Relaxed crystal structures

TaO2(NO3) (Cmme), relaxed in r2SCAN+rVV10:
{"group": "Cmme", "cell": {"a": 7.275, "b": 7.298, "c": 8.72}, "sites": [["Ta", "4g", 0, 0.25, 0.0669], ["N", "4g", 0, 0.25, 0.3684], ["O", "4c", 0, 0, 0], ["O", "4e", 0.25, 0.25, 0], ["O", "4g", 0, 0.25, 0.5043], ["O", "8m", 0, 0.1042, 0.2836]]}

TaO2(NO3) (Cmcm), relaxed in r2SCAN+rVV10:
{"group": "Cmcm", "cell": {"a": 3.859, "b": 13.152, "c": 7.242}, "sites": [["Ta", "4a", 0, 0, 0], ["O", "4b", 0, 0.5, 0], ["O", "4c", 0, -0.048, 0.25], ["N", "4c", 0, 0.1994, 0.25], ["O", "4c", 0, 0.2902, 0.25], ["O", "8f", 0, 0.1507, 0.0962]]}

TaO2(NO3) (Pnma), relaxed in r2SCAN+rVV10:
{"group": "Pnma", "cell": {"a": 5.9, "b": 3.809, "c": 17.143}, "sites": [["Ta", "4c", 0.0685, 0.25, 0.3165], ["O", "4c", 0.0586, 0.75, 0.3311], ["O", "4c", 0.2839, 0.25, 0.2363], ["O", "4c", 0.3714, 0.25, 0.394], ["O", "4c", 0.0356, 0.25, 0.4414], ["N", "4c", 0.2508, 0.25, 0.4566], ["O", "4c", 0.3252, 0.25, 0.5211]]}

TaO2(NO3) (I4/m), relaxed in r2SCAN+rVV10:
{"group": "I4/m", "cell": {"a": 14.975, "c": 3.78}, "sites": [["Ta", "8h", 0.1699, 0.0524, 0], ["O", "8h", 0.1903, 0.0472, 0.5], ["O", "8h", 0.0654, 0.1202, 0], ["O", "8h", 0.2327, 0.1844, 0], ["O", "8h", 0.3156, 0.0681, 0], ["N", "8h", 0.3132, 0.1542, 0], ["O", "8h", 0.3782, 0.2004, 0]]}

TaO2(NO3) (Cmce), relaxed in r2SCAN+rVV10:
{"group": "Cmce", "cell": {"a": 7.028, "b": 18.795, "c": 5.337}, "sites": [["Ta", "8e", 0.25, 0.0684, 0.25], ["O", "8d", 0.306, 0, 0], ["O", "8f", 0, 0.0861, 0.1183], ["O", "16g", 0.158, 0.1491, 0.5079], ["N", "8f", 0, 0.179, 0.5655], ["O", "8f", 0, 0.2339, 0.6775]]}

TaO2(NO3) (P-421m), relaxed in r2SCAN+rVV10:
{"group": "P-42_1m", "cell": {"a": 4.956, "c": 8.074}, "sites": [["Ta", "2c", 0, 0.5, 0.0506], ["O", "4e", 0.22, 0.72, -0.0773], ["O", "4e", 0.1531, 0.6531, 0.2853], ["N", "2c", 0, 0.5, 0.375], ["O", "2c", 0, 0.5, 0.5219]]}

TaO2(NO3) (C2/c), relaxed in r2SCAN+rVV10:
{"group": "C2/c", "cell": {"a": 3.849, "b": 22.299, "c": 3.947, "beta": 93.58}, "sites": [["Ta", "4e", 0, 0.0583, 0.25], ["O", "4e", 0, -0.0345, 0.25], ["O", "4e", 0.5, 0.0554, 0.25], ["O", "8f", 0.1559, 0.1435, 0.4815], ["N", "4e", 0, 0.1765, 0.25], ["O", "4e", 0, 0.2296, 0.25]]}

TaO2(NO3) (P-1), relaxed in r2SCAN+rVV10:
{"group": "P-1", "cell": {"a": 5.449, "b": 5.436, "c": 10.884, "alpha": 82.82, "beta": 82.94, "gamma": 90.06}, "sites": [["Ta", "2i", 0.0928, -0.1638, 0.1194], ["Ta", "2i", -0.4171, 0.3378, 0.1318], ["O", "2i", 0.1509, -0.1134, -0.0747], ["O", "2i", -0.3643, 0.4003, -0.0746], ["O", "2i", 0.3436, 0.0936, 0.1085], ["O", "2i", -0.1497, -0.4012, 0.1086], ["O", "2i", -0.0849, -0.062, 0.2959], ["O", "2i", 0.185, -0.343, 0.2971], ["N", "2i", 0.0329, -0.2183, 0.3653], ["O", "2i", 0.0061, -0.2441, 0.4756], ["O", "2i", -0.3227, 0.4352, 0.3119], ["O", "2i", -0.5915, 0.1565, 0.3137], ["N", "2i", -0.4729, 0.2791, 0.3825], ["O", "2i", -0.4982, 0.2521, 0.4928]]}

TaO2(NO3) (P-1), relaxed in r2SCAN+rVV10:
{"group": "P-1", "cell": {"a": 3.84, "b": 7.918, "c": 11.102, "alpha": 87.88, "beta": 81.81, "gamma": 86.63}, "sites": [["Ta", "2i", 0.0485, 0.1267, 0.3809], ["Ta", "2i", 0.0865, 0.6236, 0.383], ["N", "2i", 0.1699, 0.1267, 0.1409], ["N", "2i", 0.1957, 0.6188, 0.1443], ["O", "2i", 0.0258, 0.8779, 0.4342], ["O", "2i", 0.0269, 0.3805, 0.4255], ["O", "2i", 0.0405, 0.2862, 0.7896], ["O", "2i", 0.0484, 0.2567, 0.203], ["O", "2i", 0.2118, 0.9964, 0.212], ["O", "2i", 0.2361, 0.1258, 0.0334], ["O", "2i", 0.2412, 0.6233, 0.0368], ["O", "2i", 0.3672, 0.5214, 0.2127], ["O", "2i", 0.4447, 0.8668, 0.6314], ["O", "2i", 0.4501, 0.3545, 0.5985]]}

TaO2(NO3) (P-1), relaxed in r2SCAN+rVV10:
{"group": "P-1", "cell": {"a": 5.277, "b": 3.749, "c": 9.77, "alpha": 78.59, "beta": 71.86, "gamma": 74.05}, "sites": [["Ta", "2i", -0.2968, 0.1237, 0.0782], ["O", "2i", 0.034, -0.1794, 0.1129], ["O", "2i", -0.5962, 0.3111, -0.0499], ["O", "2i", -0.3309, 0.2657, 0.2885], ["O", "2i", -0.6776, 0.1387, 0.2561], ["N", "2i", -0.5852, 0.2452, 0.3451], ["O", "2i", -0.7128, 0.3124, 0.464]]}

TaO2(NO3) (P21/c), relaxed in r2SCAN+rVV10:
{"group": "P2_1/c", "cell": {"a": 11.616, "b": 4.836, "c": 5.611, "beta": 97.33}, "sites": [["Ta", "4e", 0.1198, 0.0063, -0.1169], ["O", "4e", 0.1421, 0.3185, 0.1004], ["O", "4e", 0.0434, -0.1727, 0.1633], ["O", "4e", 0.3131, 0.104, -0.0546], ["O", "4e", 0.251, -0.2936, -0.1715], ["N", "4e", 0.3417, -0.1243, -0.1384], ["O", "4e", 0.4345, -0.1878, -0.1862]]}

TaO2(NO3) (P21/c), relaxed in r2SCAN+rVV10:
{"group": "P2_1/c", "cell": {"a": 3.787, "b": 14.01, "c": 6.006, "beta": 92.28}, "sites": [["Ta", "4e", 0.1726, 0.1687, 0.1276], ["N", "4e", 0.1081, 0.5489, 0.77], ["O", "4e", 0.1548, 0.0588, 0.8681], ["O", "4e", 0.1795, 0.2395, 0.3948], ["O", "4e", 0.2048, 0.0361, 0.3177], ["O", "4e", 0.2559, 0.616, 0.8571], ["O", "4e", 0.3282, 0.6475, 0.3839]]}
